Relaxed surfaces of Nb2C (P-31m)

Miller indices refer to the conventional cell with roughly a = 5.4 Å, c = 4.9 Å. A slab's termination, or an adsorbate's site, needn't be the most stable one. Unless it was free, the lattice is the bulk crystal's, which may come from another functional.

A (10-11) slab with H added as an adsorbate (C9HNb18), relaxed in r2SCAN with the first 18 atoms held:
28
Lattice="5.4312 0 0 2.7156 6.8273 0 0 0 24.4162" pbc="T T F"
Nb 4.488 6.25 6.35
C 5.444 0.345 6.864
Nb 0.988 2.311 6.891
Nb 7.355 5.209 7.388
C 2.77 3.201 7.484
Nb 3.681 1.235 7.795
C 5.48 6.093 8.127
Nb 4.563 4.071 8.327
Nb 0.936 0.179 9.001
Nb 1.793 2.996 9.576
Nb 6.323 5.92 10.079
C 5.434 3.936 10.366
Nb 4.5 1.981 10.682
C 0 0 10.958
Nb 3.647 4.846 11.234
C 2.713 2.891 11.55
Nb 1.824 0.908 11.837
Nb 6.354 3.831 12.34
Nb 7.2 6.64 12.901
Nb 3.596 2.76 13.584
C 2.675 0.726 13.761
Nb 4.47 5.592 14.131
C 5.379 3.622 14.447
Nb 0.838 1.63 14.586
Nb 7.156 4.532 15.04
C 2.696 6.491 15.025
Nb 3.648 0.564 15.551
H 2.358 2.579 15.575

A (10-11) slab with H added as an adsorbate (C9HNb18), relaxed in r2SCAN with the first 18 atoms held:
28
Lattice="5.4312 0 0 2.7156 6.8273 0 0 0 24.4162" pbc="T T F"
Nb 4.488 6.25 6.35
C 5.444 0.345 6.864
Nb 0.988 2.311 6.891
Nb 7.355 5.209 7.388
C 2.77 3.201 7.484
Nb 3.681 1.235 7.795
C 5.48 6.093 8.127
Nb 4.563 4.071 8.327
Nb 0.936 0.179 9.001
Nb 1.793 2.996 9.576
Nb 6.323 5.92 10.079
C 5.434 3.936 10.366
Nb 4.5 1.981 10.682
C 0 0 10.958
Nb 3.647 4.846 11.234
C 2.713 2.891 11.55
Nb 1.824 0.908 11.837
Nb 6.354 3.831 12.34
Nb 7.207 6.646 12.916
Nb 3.584 2.772 13.567
C 2.676 0.729 13.801
Nb 4.446 5.593 14.155
C 5.366 3.609 14.431
Nb 0.811 1.63 14.52
Nb 7.137 4.53 15.045
C 2.681 6.507 15.05
Nb 3.689 0.715 15.591
H 5.689 5.785 15.782
